Relaxed surfaces of GeKBaLiO4 (I-4)

Miller indices refer to the conventional cell with roughly a = 5.8 Å, c = 7.2 Å. A slab's termination, or an adsorbate's site, needn't be the most stable one. Unless it was free, the lattice is the bulk crystal's, which may come from another functional.

A (100) slab (4 Ba, 4 Ge, 4 K, 4 Li and 16 O atoms), relaxed in r2SCAN with the first 12 atoms held:
32
Lattice="5.7457 0 0 0 7.1156 0 0 0 26.9495" pbc="T T F"
Ba 2.873 0 12.038
Li 0 1.779 12.038
Ge 2.873 3.558 12.038
K 0 5.337 12.038
O 4.138 2.592 12.812
O 2.099 4.524 13.304
O 0.774 0.966 13.646
O 4.48 6.15 14.137
Ge 0 0 14.911
K 2.873 1.779 14.911
Ba 0 3.558 14.911
Li 2.873 5.337 14.911
K 2.878 0.617 7.609
O 0.32 1.265 8.037
O 4.624 5.854 8.397
Ge 5.72 7.035 9.128
Ba 0.001 3.434 9.332
Li 3.126 5.453 9.402
O 1.439 6.142 9.611
O 4.975 0.629 10.58
O 3.692 4.529 10.829
O 1.592 2.629 11.245
O 1.281 6.187 15.705
O 4.927 0.972 16.12
O 3.643 4.186 16.37
O 1.434 2.584 17.338
Li 5.493 1.895 17.548
Ba 2.872 6.992 17.618
Ge 2.898 3.477 17.821
O 3.995 2.297 18.552
O 2.553 4.823 18.913
K 5.741 4.175 19.341

A (101) slab (6 Ba, 6 Ge, 6 K, 6 Li and 24 O atoms), relaxed in r2SCAN with the first 18 atoms held:
48
Lattice="5.7457 0 0 0 9.1458 0 0 0 29.2109" pbc="T T F"
Ba 2.873 3.731 12.37
Ba 0 8.304 12.37
O 4.48 1.661 13.396
O 1.607 6.234 13.396
Li 2.873 0.542 13.488
Li 0 5.115 13.488
O 0.774 3.473 14.228
O 3.647 8.046 14.228
O 1.265 0.689 14.601
Ge 0 1.927 14.605
O 4.138 5.262 14.601
Ge 2.873 6.499 14.605
K 2.873 3.311 15.723
K 0 7.883 15.723
O 4.972 1.883 16.197
O 2.099 6.456 16.197
Ba 2.873 0.122 16.841
Ba 0 4.695 16.841
Ba 5.333 2.741 8.191
O 4.388 5.158 8.775
O 1.322 1.089 8.9
Li 0.075 8.732 9.086
Li 2.833 4.281 9.251
O 4.126 0.204 9.384
O 1.11 4.333 9.796
Ge 2.75 1.121 9.943
O 3.485 2.739 9.982
Ge 5.568 5.521 10.04
O 0.386 7.177 10.017
K 2.945 7.109 10.217
K 0.054 2.417 11.351
O 2.166 0.706 11.563
O 4.852 5.254 11.637
Li 2.868 6.137 17.797
Li 5.727 1.424 17.954
O 1.455 2.748 18.038
O 4.406 7.274 17.953
O 3.706 4.483 18.498
O 0.897 8.953 18.652
O 4.011 1.635 18.858
Ge 2.905 2.981 19.003
O 1.115 6.152 19.073
Ge 5.713 7.533 19.135
K 5.729 3.141 20.336
K 2.858 0.258 20.625
Ba 3.015 5.812 20.641
O 2.586 3.227 20.735
O 4.929 7.544 20.721

A (112) slab (4 Ba, 4 Ge, 4 K, 4 Li and 16 O atoms), relaxed in r2SCAN with the first 13 atoms held:
32
Lattice="5.4004 0 0 0 8.1256 0 0 0 26.4622" pbc="T T F"
Ba 4.482 0 12.253
K 1.782 2.031 12.253
Ge 4.482 4.063 12.253
Li 1.782 6.094 12.253
O 0.803 4.41 12.477
O 3.584 5.505 12.751
O 4.107 2.621 13.209
O 1.689 7.778 13.253
Ge 2.138 0 14.93
Li 4.838 2.031 14.93
Ba 2.138 4.063 14.93
K 4.838 6.094 14.93
O 3.859 0.348 15.153
K 4.4 7.56 8.005
O 1.763 6.984 8.201
O 0.582 1.353 9.534
Ge 1.617 8.051 9.603
Li 4.311 2.016 9.843
Ba 1.418 4.602 9.755
O 3.182 0.546 10.118
O 4.131 3.777 10.517
O 0.915 6.872 10.745
O 1.226 1.449 15.401
O 4.594 3.682 15.892
O 1.728 6.842 16.059
Ba 5.165 0.357 17.347
Li 2.513 5.827 17.432
Ge 5.112 4.107 17.537
O 1.451 4.36 17.475
O 4.301 5.645 17.942
O 4.846 2.688 18.59
K 2.465 3.281 19.414
